Relaxed point defects in Hf3C2N (P-3m1)

Each is one defect in a periodic cell, named by the atoms that it adds and removes. Nearby atoms may have rearranged, and its site needn't be the most stable one. Unless it was free, the lattice is the bulk crystal's, which may come from another functional.

Cu in place of one Hf atom (C18CuHf26N9), relaxed in r2SCAN:
54
Lattice="9.773 0 0 -4.8865 8.4636 0 4.8865 2.8212 7.9797" pbc="T T T"
Hf 3.252 0.003 0.006
Hf 6.521 0.003 0.006
Hf 1.632 2.823 0.023
Hf 4.886 2.817 0.007
Hf 8.141 2.823 0.023
Hf 0 5.636 0.006
Hf 3.254 5.644 0.007
Hf 6.519 5.644 0.007
Hf 4.886 8.46 0.023
C 1.681 0.91 1.34
C 8.092 0.91 1.34
C 0 3.822 1.34
C 4.886 0.946 1.386
C 3.253 3.759 1.385
C 6.52 3.759 1.385
C -1.634 6.58 1.386
C 1.634 6.58 1.386
C 4.886 6.589 1.385
Cu 9.773 1.881 2.025
Hf 3.219 1.882 2.641
Hf 6.554 1.882 2.641
Hf 1.61 4.668 2.641
Hf 8.162 4.668 2.641
Hf 0 7.523 2.621
Hf 3.278 7.556 2.641
Hf 6.495 7.556 2.641
Hf 4.886 4.702 2.654
N 4.886 2.825 4.004
N 3.261 5.64 4.004
N 6.512 5.64 4.004
N 9.773 5.628 3.994
N 1.641 8.471 3.994
N 8.132 8.471 3.994
N 1.72 2.874 4.084
N 8.053 2.874 4.084
N 4.886 8.358 4.084
Hf 9.773 3.736 5.308
Hf 3.28 9.417 5.308
Hf 6.493 9.417 5.308
Hf 3.26 3.763 5.373
Hf 6.513 3.763 5.373
Hf 1.635 6.579 5.362
Hf 4.886 6.58 5.373
Hf 8.138 6.579 5.362
Hf 0 9.411 5.362
C 8.152 4.707 6.619
C 11.394 4.707 6.619
C 3.25 7.528 6.619
C 6.523 7.528 6.619
C 9.773 7.523 6.615
C 1.629 10.335 6.619
C 4.886 10.344 6.602
C 8.144 10.335 6.619
C 4.886 4.702 6.65

Cu in place of one C atom (C17CuHf27N9), relaxed in r2SCAN:
54
Lattice="9.773 0 0 -4.8865 8.4636 0 4.8865 2.8212 7.9797" pbc="T T T"
Hf 3.151 0.062 0.088
Hf 6.622 0.062 0.088
Hf 0 5.519 0.088
C 1.621 0.945 1.378
C 4.886 0.949 1.385
C 8.151 0.945 1.378
C 0 3.753 1.378
C 3.265 3.766 1.363
C 6.508 3.766 1.363
C -1.636 6.579 1.385
C 1.636 6.579 1.385
C 4.886 6.574 1.363
Hf 3.268 1.911 2.629
Hf 6.505 1.911 2.629
Hf 9.773 1.881 2.645
Hf 1.66 4.696 2.629
Hf 4.886 4.702 2.619
Hf 8.113 4.696 2.629
Hf 0 7.523 2.622
Hf 3.278 7.499 2.629
Hf 6.495 7.499 2.629
N 1.648 2.832 3.972
N 4.886 2.829 3.989
N 8.125 2.832 3.972
N 3.264 5.639 3.989
N 6.509 5.639 3.989
N 0 5.651 3.987
N 4.886 8.441 3.972
N -1.621 8.459 3.987
N 1.621 8.459 3.987
Hf 9.773 3.891 5.247
Hf 3.146 9.339 5.247
Hf 6.627 9.339 5.247
Hf 3.256 3.761 5.358
Hf 6.517 3.761 5.358
Hf 1.63 6.582 5.368
Hf 4.886 6.585 5.358
Hf 8.143 6.582 5.368
Hf 0 9.406 5.368
C 4.886 4.702 6.608
C 8.14 4.705 6.607
C 11.406 4.705 6.607
C 3.258 7.518 6.607
C 6.515 7.518 6.607
C 9.773 7.523 6.611
C 1.624 10.347 6.607
Cu 4.886 10.344 6.647
C 8.149 10.347 6.607
Hf 4.886 2.819 7.972
Hf 3.256 5.643 7.972
Hf 6.517 5.643 7.972
Hf 9.773 5.638 7.978
Hf 1.632 8.466 7.978
Hf 8.141 8.466 7.978

Cu in place of one N atom (C18CuHf27N8), relaxed in r2SCAN:
54
Lattice="9.773 0 0 -4.8865 8.4636 0 4.8865 2.8212 7.9797" pbc="T T T"
Hf 3.274 0.023 0.001
Hf 6.508 0.023 0.002
Hf 1.657 2.824 0.001
Hf 4.891 2.824 0.001
Hf 8.125 2.824 0.002
Hf 3.274 5.624 0.002
Hf 6.508 5.625 0.002
Hf 4.891 8.466 0.027
C 1.644 0.949 1.366
C 4.891 0.949 1.373
C 8.138 0.949 1.366
C 0.005 3.782 1.351
C 3.268 3.761 1.373
C 6.515 3.761 1.373
C -1.609 6.577 1.351
C 1.618 6.576 1.351
C 4.891 6.573 1.366
Hf 3.259 1.881 2.622
Hf 6.524 1.881 2.622
Hf 9.778 2.003 2.568
Hf 1.642 4.7 2.64
Hf 4.891 4.71 2.622
Hf 8.14 4.699 2.64
Hf 0.005 7.536 2.64
Hf 3.159 7.466 2.568
Hf 6.624 7.466 2.568
N 4.891 2.824 3.996
N 1.652 2.857 3.991
N 8.13 2.856 3.991
N 0.005 5.645 3.987
N 3.244 5.613 3.991
N 6.538 5.613 3.991
N -1.587 8.466 3.991
N 1.597 8.466 3.991
Cu 4.891 8.467 3.991
Hf 3.254 3.769 5.343
Hf 6.528 3.769 5.343
Hf 0.005 9.397 5.343
Hf 9.777 3.76 5.361
Hf 4.891 6.466 5.416
Hf 1.638 6.588 5.361
Hf 8.145 6.587 5.361
Hf 3.159 9.467 5.416
Hf 6.624 9.467 5.415
C 4.891 4.687 6.632
C 8.154 4.708 6.61
C 11.401 4.707 6.61
C 3.252 7.52 6.618
C 6.53 7.52 6.617
C 9.777 7.52 6.61
C 1.618 10.356 6.632
C 4.891 10.359 6.617
C 8.164 10.356 6.632
Hf 4.891 8.466 7.957

Sn in place of one Hf atom (C18Hf26N9Sn), relaxed in r2SCAN:
54
Lattice="9.773 0 0 -4.8865 8.4636 0 4.8865 2.8212 7.9797" pbc="T T T"
Hf 4.886 2.823 0
Hf 3.259 5.641 0
Hf 6.514 5.641 0
C 1.651 0.928 1.37
C 4.886 0.944 1.376
C 8.122 0.928 1.37
C 0 3.787 1.37
C 3.253 3.759 1.373
C 6.52 3.759 1.373
C -1.632 6.581 1.376
C 1.632 6.581 1.376
C 4.886 6.588 1.373
Sn 9.773 1.881 2.532
Hf 3.269 1.881 2.627
Hf 6.504 1.881 2.627
Hf 1.635 4.712 2.627
Hf 4.886 4.702 2.624
Hf 8.138 4.712 2.627
Hf 0 7.523 2.629
Hf 3.252 7.513 2.627
Hf 6.521 7.513 2.627
N 4.886 2.82 3.991
N 8.142 2.823 4.005
N 11.404 2.823 4.005
N 3.256 5.643 3.991
N 6.516 5.643 3.991
N 9.773 5.639 3.992
N 1.632 8.465 3.992
N 4.886 8.461 4.005
N 8.141 8.465 3.992
Hf 3.263 3.765 5.363
Hf 6.51 3.765 5.363
Hf 9.773 3.764 5.355
Hf 1.626 6.584 5.356
Hf 4.886 6.577 5.363
Hf 8.147 6.584 5.356
Hf 0 9.401 5.356
Hf 3.256 9.403 5.355
Hf 6.517 9.403 5.355
C 4.886 4.702 6.62
C 8.142 4.701 6.611
C 11.404 4.701 6.611
C 3.26 7.522 6.611
C 6.513 7.522 6.611
C 9.773 7.523 6.608
C 1.629 10.347 6.611
C 4.886 10.344 6.62
C 8.144 10.347 6.611
Hf 8.15 2.818 7.972
Hf 11.396 2.818 7.972
Hf 6.53 5.651 7.969
Hf 13.016 5.651 7.969
Hf 4.886 8.47 7.972
Hf 9.773 11.268 7.969

Sn in place of one C atom (C17Hf27N9Sn), relaxed in r2SCAN:
54
Lattice="9.773 0 0 -4.8865 8.4636 0 4.8865 2.8212 7.9797" pbc="T T T"
Hf 3.087 0.098 0.126
Hf 6.686 0.098 0.126
Hf 0 5.446 0.126
C 1.595 0.96 1.415
C 4.886 0.963 1.384
C 8.178 0.96 1.415
C 0 3.722 1.415
C 3.269 3.768 1.363
C 6.504 3.768 1.363
C -1.648 6.572 1.384
C 1.648 6.572 1.384
C 4.886 6.569 1.363
Hf 3.274 1.919 2.625
Hf 6.499 1.919 2.625
Hf 1.67 4.697 2.625
Hf 4.886 4.702 2.615
Hf 8.103 4.697 2.625
Hf 0 7.523 2.61
Hf 3.282 7.49 2.625
Hf 6.491 7.49 2.625
Hf 9.773 1.881 2.674
N 1.67 2.845 3.964
N 4.886 2.834 3.99
N 8.103 2.845 3.964
N 3.269 5.636 3.99
N 6.504 5.636 3.99
N 0 5.696 3.957
N -1.582 8.437 3.957
N 1.582 8.437 3.957
N 4.886 8.416 3.964
Hf 9.773 3.977 5.212
Hf 3.071 9.296 5.212
Hf 6.702 9.296 5.212
Hf 3.265 3.766 5.356
Hf 6.508 3.766 5.356
Hf 1.633 6.58 5.371
Hf 4.886 6.574 5.356
Hf 8.14 6.58 5.371
Hf 0 9.409 5.371
C 4.886 4.702 6.609
C 8.133 4.724 6.604
C 11.413 4.724 6.604
C 3.244 7.502 6.604
C 6.529 7.502 6.604
C 9.773 7.523 6.611
C 1.604 10.343 6.604
Sn 4.886 10.344 6.646
C 8.169 10.343 6.604
Hf 3.255 5.644 7.975
Hf 6.518 5.644 7.975
Hf 9.773 5.651 7.978
Hf 8.152 8.459 7.978
Hf 11.394 8.459 7.978
Hf 0 11.281 7.975

Sn in place of one N atom (C18Hf27N8Sn), relaxed in r2SCAN:
54
Lattice="9.773 0 0 -4.8865 8.4636 0 4.8865 2.8212 7.9797" pbc="T T T"
Hf 3.275 0.03 0
Hf 6.498 0.03 0
Hf 1.664 2.821 0
Hf 4.886 2.821 0
Hf 8.109 2.821 0
Hf 3.275 5.612 0
Hf 6.498 5.612 0
Hf 4.886 8.464 0.035
C 1.653 0.954 1.349
C 8.12 0.954 1.349
C 0 3.817 1.323
C -1.58 6.555 1.323
C 1.58 6.555 1.323
C 4.886 6.555 1.349
C 4.886 0.952 1.372
C 3.268 3.756 1.372
C 6.505 3.756 1.372
Hf 9.773 2.061 2.506
Hf 3.102 7.433 2.506
Hf 6.671 7.433 2.506
Hf 3.26 1.882 2.624
Hf 6.513 1.882 2.624
Hf 1.637 4.697 2.634
Hf 4.886 4.7 2.624
Hf 8.136 4.697 2.634
Hf 0 7.533 2.634
N 4.886 2.821 3.996
N 1.659 2.873 3.99
N 8.114 2.873 3.99
N 0 5.642 3.984
N 3.227 5.59 3.99
N 6.545 5.59 3.99
N -1.568 8.464 3.99
N 1.568 8.464 3.99
Sn 4.886 8.464 3.99
Hf 3.249 3.766 5.346
Hf 6.524 3.766 5.346
Hf 0 9.394 5.346
Hf 9.773 3.764 5.356
Hf 1.627 6.582 5.356
Hf 8.146 6.582 5.356
Hf 4.886 6.403 5.473
Hf 3.102 9.494 5.473
Hf 6.671 9.494 5.473
C 8.154 4.708 6.607
C 11.392 4.708 6.607
C 3.233 7.509 6.631
C 6.54 7.509 6.631
C 9.773 7.512 6.607
C 4.886 10.372 6.631
C 4.886 4.646 6.657
C 1.58 10.372 6.657
C 8.192 10.372 6.657
Hf 4.886 8.464 7.945

Os in place of one Hf atom (C18Hf26N9Os), relaxed in r2SCAN:
54
Lattice="9.773 0 0 -4.8865 8.4636 0 4.8865 2.8212 7.9797" pbc="T T T"
Os 0 0 0
Hf 3.24 0 0
Hf 6.533 0 0
Hf -1.62 2.806 0
Hf 1.62 2.806 0
Hf 4.886 2.821 0.003
Hf -3.266 5.658 0
Hf 3.266 5.658 0
C 1.627 0.94 1.364
C 4.886 0.938 1.365
C 8.146 0.94 1.364
C 0 3.742 1.369
C 3.255 3.763 1.365
C 6.517 3.763 1.365
C -1.646 6.592 1.369
C 1.646 6.592 1.369
C 4.886 6.585 1.364
Hf 3.242 1.872 2.612
Hf 6.531 1.872 2.612
Hf 9.773 1.874 2.599
Hf 1.628 4.702 2.621
Hf 4.886 4.72 2.612
Hf 8.145 4.702 2.621
Hf 0 7.523 2.621
Hf 3.264 7.527 2.599
Hf 6.509 7.527 2.599
N 1.628 2.822 3.99
N 4.886 2.821 3.966
N 8.145 2.822 3.99
N 0 5.642 3.99
N 3.256 5.642 3.99
N 6.517 5.642 3.99
N -1.628 8.463 3.99
N 1.628 8.463 3.99
N 4.886 8.464 4.013
Hf 3.264 3.758 5.38
Hf 6.509 3.758 5.38
Hf 9.773 3.762 5.359
Hf 1.628 6.582 5.359
Hf 4.886 6.565 5.368
Hf 8.145 6.582 5.359
Hf 0 9.411 5.38
Hf 3.242 9.413 5.368
Hf 6.531 9.413 5.368
C 4.886 4.7 6.615
C 8.127 4.692 6.61
C 11.418 4.692 6.61
C 3.255 7.522 6.615
C 6.517 7.522 6.615
C 9.773 7.543 6.61
C 1.627 10.345 6.615
C 4.886 10.347 6.615
C 8.146 10.345 6.615
Hf 4.886 8.464 7.976

Os in place of one C atom (C17Hf27N9Os), relaxed in r2SCAN:
54
Lattice="9.773 0 0 -4.8865 8.4636 0 4.8865 2.8212 7.9797" pbc="T T T"
Hf 3.097 0.093 0.086
Hf 6.676 0.093 0.086
Hf 0 5.457 0.086
C 1.603 0.956 1.399
C 4.886 0.964 1.38
C 8.17 0.956 1.399
C 0 3.731 1.399
C 3.266 3.767 1.363
C 6.507 3.767 1.363
C -1.649 6.571 1.38
C 1.649 6.571 1.38
C 4.886 6.573 1.363
Hf 3.267 1.906 2.633
Hf 6.506 1.906 2.633
Hf 1.655 4.697 2.633
Hf 4.886 4.702 2.612
Hf 8.118 4.697 2.633
Hf 0 7.523 2.593
Hf 3.275 7.503 2.633
Hf 6.498 7.503 2.633
Hf 9.773 1.881 2.662
N 1.673 2.847 3.959
N 4.886 2.831 3.984
N 8.1 2.847 3.959
N 3.266 5.637 3.984
N 6.506 5.637 3.984
N 0 5.651 3.977
N 4.886 8.413 3.959
N -1.621 8.459 3.977
N 1.621 8.459 3.977
Hf 3.267 3.767 5.345
Hf 6.506 3.767 5.345
Hf 9.773 3.85 5.26
Hf 4.886 6.572 5.345
Hf 3.181 9.36 5.26
Hf 6.592 9.36 5.26
Hf 1.628 6.584 5.358
Hf 8.145 6.584 5.358
Hf 0 9.403 5.358
C 4.886 4.702 6.611
C 8.118 4.732 6.605
C 11.428 4.732 6.605
C 3.245 7.486 6.605
C 6.528 7.486 6.605
C 9.773 7.523 6.603
C 1.59 10.352 6.605
C 8.183 10.352 6.605
Os 4.886 10.344 6.718
Hf 4.886 2.824 7.975
Hf 3.26 5.641 7.975
Hf 6.513 5.641 7.975
Hf 9.773 5.641 7.978
Hf 1.63 8.464 7.978
Hf 8.143 8.464 7.978

Os in place of one N atom (C18Hf27N8Os), relaxed in r2SCAN:
54
Lattice="9.773 0 0 -4.8865 8.4636 0 4.8865 2.8212 7.9797" pbc="T T T"
Hf 3.27 0.022 0
Hf 6.503 0.022 0
Hf 1.654 2.821 0
Hf 4.886 2.821 0
Hf 8.119 2.821 0
Hf 3.27 5.621 0
Hf 6.503 5.621 0
Hf 4.886 8.464 0.02
C 1.66 0.958 1.334
C 8.113 0.958 1.334
C 0 3.792 1.341
C 4.886 6.547 1.334
C -1.603 6.568 1.341
C 1.603 6.568 1.341
C 4.886 0.951 1.372
C 3.267 3.756 1.372
C 6.506 3.756 1.372
Hf 9.773 1.99 2.547
Hf 3.163 7.469 2.547
Hf 6.61 7.469 2.547
Hf 3.258 1.881 2.629
Hf 6.515 1.881 2.629
Hf 1.632 4.7 2.632
Hf 4.886 4.701 2.629
Hf 8.141 4.7 2.632
Hf 0 7.527 2.632
N 4.886 2.821 3.997
N 1.661 2.878 3.99
N 8.112 2.878 3.99
N 0 5.642 3.983
N 3.225 5.586 3.99
N 6.548 5.586 3.99
N -1.564 8.464 3.99
N 1.564 8.464 3.99
Os 4.886 8.464 3.99
Hf 3.255 3.763 5.348
Hf 6.518 3.763 5.348
Hf 0 9.401 5.348
Hf 9.773 3.762 5.351
Hf 4.886 6.474 5.433
Hf 1.628 6.582 5.351
Hf 8.145 6.582 5.351
Hf 3.163 9.459 5.433
Hf 6.61 9.459 5.433
C 4.886 4.672 6.639
C 8.153 4.707 6.607
C 11.393 4.707 6.607
C 3.226 7.505 6.645
C 6.546 7.505 6.645
C 9.773 7.513 6.607
C 1.603 10.36 6.639
C 4.886 10.38 6.645
C 8.17 10.36 6.639
Hf 4.886 8.464 7.959

Sr in place of one Hf atom (C18Hf26N9Sr), relaxed in r2SCAN:
54
Lattice="9.773 0 0 -4.8865 8.4636 0 4.8865 2.8212 7.9797" pbc="T T T"
Hf 1.632 2.823 0.009
Hf 8.141 2.823 0.009
Hf 4.886 8.46 0.009
C 1.729 0.883 1.3
C 8.044 0.883 1.3
C 0 3.877 1.3
C 4.886 0.939 1.363
C 3.26 3.763 1.367
C 6.513 3.763 1.367
C -1.628 6.583 1.363
C 1.628 6.583 1.363
C 4.886 6.58 1.367
Hf 3.268 1.876 2.616
Hf 6.505 1.876 2.616
Hf 1.63 4.713 2.616
Hf 4.886 4.702 2.634
Hf 8.143 4.713 2.616
Hf 0 7.523 2.612
Hf 3.248 7.517 2.616
Hf 6.525 7.517 2.616
Sr 9.773 1.881 2.739
N 4.886 2.826 3.993
N 0 5.648 3.986
N 3.262 5.64 3.993
N 6.511 5.64 3.993
N -1.624 8.461 3.986
N 1.624 8.461 3.986
N 1.756 2.895 4.07
N 8.017 2.895 4.07
N 4.886 8.317 4.07
Hf 9.773 3.783 5.348
Hf 3.239 9.393 5.348
Hf 6.534 9.393 5.348
Hf 3.264 3.766 5.361
Hf 6.508 3.766 5.361
Hf 1.63 6.582 5.354
Hf 4.886 6.575 5.361
Hf 8.143 6.582 5.354
Hf 0 9.405 5.354
C 4.886 4.702 6.65
C 8.151 4.711 6.608
C 11.395 4.711 6.608
C 3.247 7.524 6.608
C 6.526 7.524 6.608
C 9.773 7.523 6.606
C 1.624 10.334 6.608
C 4.886 10.344 6.577
C 8.149 10.334 6.608
Hf 8.157 2.814 7.96
Hf 11.389 2.814 7.96
Hf 9.773 5.645 7.975
Hf 1.626 8.462 7.975
Hf 4.886 8.479 7.96
Hf 8.147 8.462 7.975

Sr in place of one C atom (C17Hf27N9Sr), relaxed in r2SCAN:
54
Lattice="9.773 0 0 -4.8865 8.4636 0 4.8865 2.8212 7.9797" pbc="T T T"
Hf 2.913 0.205 0.154
Hf 6.869 0.204 0.153
Hf 0.005 5.241 0.154
C 4.891 0.919 1.318
C 3.272 3.77 1.343
C 6.51 3.77 1.343
C -1.604 6.597 1.318
C 1.613 6.597 1.318
C 4.891 6.574 1.343
C 1.559 0.986 1.448
C 8.223 0.986 1.448
C 0.005 3.678 1.448
Hf 3.276 1.941 2.638
Hf 6.506 1.941 2.638
Hf 1.69 4.688 2.638
Hf 4.891 4.705 2.597
Hf 8.092 4.688 2.638
Hf 0.005 7.526 2.598
Hf 3.305 7.485 2.638
Hf 6.477 7.485 2.638
Hf 9.778 1.883 2.697
N 4.891 2.822 3.965
N 1.69 2.857 3.964
N 8.092 2.856 3.964
N 3.26 5.646 3.965
N 6.522 5.646 3.965
N 0.005 5.652 3.974
N 4.891 8.401 3.964
N -1.618 8.463 3.974
N 1.628 8.463 3.974
Hf 9.778 3.912 5.163
Hf 3.134 9.333 5.163
Hf 6.648 9.333 5.163
Hf 3.274 3.771 5.332
Hf 6.508 3.771 5.332
Hf 4.891 6.572 5.332
Hf 1.634 6.586 5.353
Hf 8.149 6.585 5.353
Hf 0.005 9.407 5.353
C 4.891 4.705 6.599
C 8.158 4.684 6.594
C 11.397 4.684 6.594
C 3.276 7.545 6.594
C 6.506 7.545 6.594
C 9.778 7.526 6.589
C 1.657 10.35 6.594
C 8.126 10.35 6.594
Sr 4.89 10.345 7.25
Hf 4.891 2.814 7.955
Hf 3.254 5.65 7.955
Hf 6.528 5.65 7.955
Hf 9.778 5.628 7.959
Hf 1.649 8.475 7.959
Hf 8.134 8.475 7.959

Sr in place of one N atom (C18Hf27N8Sr), relaxed in r2SCAN:
54
Lattice="9.773 0 0 -4.8865 8.4636 0 4.8865 2.8212 7.9797" pbc="T T T"
Hf 4.87 2.812 0
Hf 6.505 0.06 0.059
Hf 3.305 5.604 0.059
Hf 4.913 8.479 0.07
C -0.009 3.847 1.27
C -1.559 6.533 1.27
C 1.607 0.928 1.442
C 4.864 0.937 1.381
C 8.133 0.954 1.391
C 3.243 3.744 1.38
C 6.494 3.749 1.363
C 1.619 6.577 1.374
C 4.892 6.566 1.39
Hf 9.658 2.188 2.414
Hf 6.723 7.269 2.414
Hf 3.232 1.866 2.638
Hf 6.491 1.887 2.623
Hf 1.641 4.71 2.636
Hf 4.88 4.678 2.623
Hf 8.123 4.69 2.63
Hf 3.109 7.437 2.607
Hf 0.013 7.529 2.636
Sr 5.38 8.749 3.919
N 4.879 2.817 4.013
N 8.132 2.837 3.976
N 11.376 2.768 4.018
N -0.011 5.636 3.972
N 3.221 5.581 3.994
N 6.523 5.623 3.976
N 1.558 8.463 3.994
N 8.086 8.468 4.017
Hf 6.53 3.77 5.337
Hf 9.781 3.738 5.35
Hf 3.257 3.784 5.358
Hf 4.827 6.398 5.42
Hf 1.594 6.563 5.36
Hf 8.128 6.601 5.35
Hf 0.019 9.393 5.358
Hf 3.068 9.444 5.42
Hf 6.813 9.576 5.693
C 4.883 4.69 6.632
C 8.136 4.697 6.608
C 11.384 4.696 6.61
C 3.241 7.513 6.587
C 6.514 7.535 6.575
C 9.759 7.51 6.61
C 1.617 10.348 6.632
C 4.896 10.337 6.576
C 8.265 10.414 6.758
Hf 12.961 5.653 7.949
Hf 11.377 8.398 7.949
Hf 4.896 8.469 7.928
Hf 8.169 2.843 7.96
Hf 6.547 5.653 7.96

Co in place of one Hf atom (C18CoHf26N9, net moment 2.6 μB), relaxed in r2SCAN:
54
Lattice="9.773 0 0 -4.8865 8.4636 0 4.8865 2.8212 7.9797" pbc="T T T"
Hf 3.251 0.009 0.008
Hf 6.531 0.009 0.008
Hf 9.778 0.016 0.036
Hf 1.622 2.817 0.036
Hf 4.891 2.82 0.006
Hf 8.16 2.817 0.036
Hf -3.25 5.647 0.006
Hf 0.005 5.632 0.008
Hf 3.259 5.647 0.006
C 1.667 0.923 1.346
C 8.115 0.923 1.346
C 0.005 3.803 1.346
C 4.891 0.946 1.385
C 3.256 3.76 1.383
C 6.527 3.76 1.383
C -1.627 6.584 1.385
C 1.636 6.584 1.385
C 4.891 6.593 1.383
Co 9.778 1.883 2.195
Hf 3.23 1.888 2.643
Hf 6.552 1.888 2.643
Hf 1.621 4.675 2.643
Hf 4.891 4.705 2.645
Hf 8.161 4.675 2.643
Hf 0.005 7.526 2.621
Hf 3.282 7.551 2.643
Hf 6.5 7.551 2.643
N 4.891 2.825 3.999
N 1.704 2.864 4.049
N 8.078 2.864 4.049
N 3.263 5.645 3.999
N 6.519 5.645 3.999
N 9.778 5.63 3.994
N 4.891 8.385 4.049
N 1.647 8.474 3.994
N 8.136 8.474 3.994
Hf 9.778 3.744 5.315
Hf 3.28 9.417 5.315
Hf 6.502 9.417 5.315
Hf 3.265 3.766 5.372
Hf 6.517 3.766 5.372
Hf 1.641 6.581 5.365
Hf 4.891 6.582 5.372
Hf 8.141 6.581 5.365
Hf 0.005 9.416 5.365
C 4.891 4.705 6.636
C 8.157 4.706 6.614
C 11.398 4.706 6.614
C 3.257 7.532 6.614
C 6.525 7.532 6.614
C 9.778 7.526 6.615
C 1.636 10.339 6.614
C 4.891 10.347 6.6
C 8.146 10.339 6.614

Co in place of one C atom (C17CoHf27N9), relaxed in r2SCAN:
54
Lattice="9.773 0 0 -4.8865 8.4636 0 4.8865 2.8212 7.9797" pbc="T T T"
Hf 4.891 2.818 0.003
Hf -3.249 5.648 0.004
Hf 3.258 5.648 0.003
Hf 3.183 0.048 0.058
Hf 6.599 0.048 0.058
Hf 0.004 5.554 0.058
C 1.631 0.944 1.374
C 8.151 0.944 1.374
C 4.891 0.957 1.389
C 0.005 3.761 1.374
C 3.268 3.768 1.366
C 6.514 3.768 1.366
C -1.637 6.578 1.389
C 1.646 6.578 1.389
C 4.891 6.578 1.366
Hf 3.268 1.901 2.634
Hf 6.515 1.901 2.635
Hf 9.778 1.884 2.643
Hf 1.651 4.701 2.634
Hf 4.891 4.705 2.619
Hf 8.131 4.701 2.634
Hf 0.005 7.526 2.624
Hf 3.275 7.512 2.635
Hf 6.508 7.513 2.634
N 1.659 2.839 3.964
N 4.891 2.832 3.992
N 8.123 2.839 3.963
N 0.005 5.639 3.991
N 3.27 5.641 3.992
N 6.513 5.641 3.992
N 4.891 8.437 3.963
N -1.63 8.469 3.991
N 1.639 8.47 3.991
Hf 9.778 3.826 5.289
Hf 3.208 9.375 5.289
Hf 6.574 9.376 5.289
Hf 3.262 3.764 5.353
Hf 6.519 3.764 5.353
Hf 1.634 6.586 5.363
Hf 4.891 6.585 5.353
Hf 8.149 6.585 5.363
Hf 0.005 9.407 5.363
C 4.891 4.705 6.612
C 8.134 4.721 6.61
C 11.421 4.721 6.61
C 3.255 7.505 6.61
C 6.526 7.505 6.61
C 9.778 7.526 6.609
C 1.612 10.352 6.61
C 8.17 10.352 6.61
Co 4.891 10.347 6.656
Hf 4.891 2.824 7.973
Hf 3.262 5.645 7.973
Hf 6.52 5.645 7.973

Co in place of one N atom (C18CoHf27N8), relaxed in r2SCAN:
54
Lattice="9.773 0 0 -4.8865 8.4636 0 4.8865 2.8212 7.9797" pbc="T T T"
Hf 3.269 0.014 0.002
Hf 6.513 0.014 0.002
Hf 1.647 2.824 0.002
Hf 4.891 2.824 0.002
Hf 8.135 2.824 0.002
Hf 3.269 5.633 0.002
Hf 6.513 5.633 0.002
Hf 4.891 8.466 0.014
C 1.653 0.954 1.348
C 8.129 0.954 1.348
C 4.891 6.563 1.348
C 4.891 0.95 1.374
C 0.005 3.773 1.359
C 3.268 3.761 1.374
C 6.514 3.761 1.374
C -1.617 6.581 1.359
C 1.626 6.581 1.359
Hf 3.258 1.881 2.625
Hf 6.524 1.881 2.625
Hf 9.778 1.949 2.6
Hf 1.639 4.702 2.638
Hf 4.891 4.709 2.625
Hf 8.143 4.702 2.638
Hf 0.005 7.532 2.638
Hf 3.205 7.493 2.6
Hf 6.577 7.493 2.6
N 4.891 2.824 3.994
N 1.658 2.866 3.991
N 8.125 2.866 3.991
N 0.005 5.645 3.989
N 3.238 5.603 3.991
N 6.544 5.603 3.991
N -1.576 8.466 3.991
N 1.585 8.466 3.991
Co 4.891 8.466 3.991
Hf 3.257 3.767 5.345
Hf 6.525 3.767 5.345
Hf 0.005 9.4 5.345
Hf 9.778 3.759 5.358
Hf 4.891 6.519 5.383
Hf 1.638 6.588 5.358
Hf 8.145 6.588 5.358
Hf 3.205 9.44 5.383
Hf 6.577 9.44 5.383
C 4.891 4.696 6.624
C 8.155 4.708 6.609
C 11.4 4.708 6.609
C 3.243 7.514 6.635
C 6.54 7.514 6.635
C 9.778 7.519 6.609
C 1.626 10.352 6.624
C 4.891 10.37 6.635
C 8.156 10.352 6.624
Hf 4.891 8.466 7.969

W in place of one Hf atom (C18Hf26N9W), relaxed in r2SCAN:
54
Lattice="9.773 0 0 -4.8865 8.4636 0 4.8865 2.8212 7.9797" pbc="T T T"
W 0.005 0.003 0.002
Hf 3.246 0.003 0.002
Hf 6.536 0.003 0.002
Hf -1.616 2.81 0.002
Hf 1.625 2.81 0.002
Hf 4.891 2.824 0.004
Hf 0.005 5.645 0
Hf -3.261 5.659 0.002
Hf 3.27 5.659 0.002
C 1.618 0.934 1.35
C 4.891 0.944 1.371
C 8.164 0.934 1.35
C 0.005 3.755 1.373
C 3.263 3.764 1.371
C 6.519 3.764 1.371
C -1.632 6.59 1.373
C 1.641 6.59 1.373
C 4.891 6.603 1.35
Hf 3.241 1.871 2.61
Hf 6.541 1.871 2.61
Hf 9.778 1.874 2.606
Hf 1.635 4.704 2.623
Hf 4.891 4.729 2.61
Hf 8.147 4.704 2.623
Hf 0.005 7.528 2.623
Hf 3.271 7.531 2.606
Hf 6.511 7.531 2.606
N 1.633 2.825 3.992
N 4.891 2.824 3.988
N 8.15 2.825 3.991
N 0.005 5.645 3.991
N 3.261 5.645 3.992
N 6.522 5.645 3.991
N -1.623 8.465 3.992
N 1.633 8.465 3.992
N 4.891 8.466 3.995
Hf 3.271 3.759 5.377
Hf 6.511 3.759 5.377
Hf 9.778 3.763 5.36
Hf 1.635 6.586 5.36
Hf 4.891 6.561 5.373
Hf 8.147 6.586 5.36
Hf 0.005 9.417 5.377
Hf 3.241 9.419 5.373
Hf 6.54 9.418 5.373
C 4.891 4.687 6.633
C 8.141 4.7 6.61
C 11.414 4.7 6.61
C 3.263 7.526 6.612
C 6.519 7.526 6.612
C 9.778 7.535 6.61
C 4.891 10.346 6.612
C 1.618 10.356 6.633
C 8.164 10.356 6.633
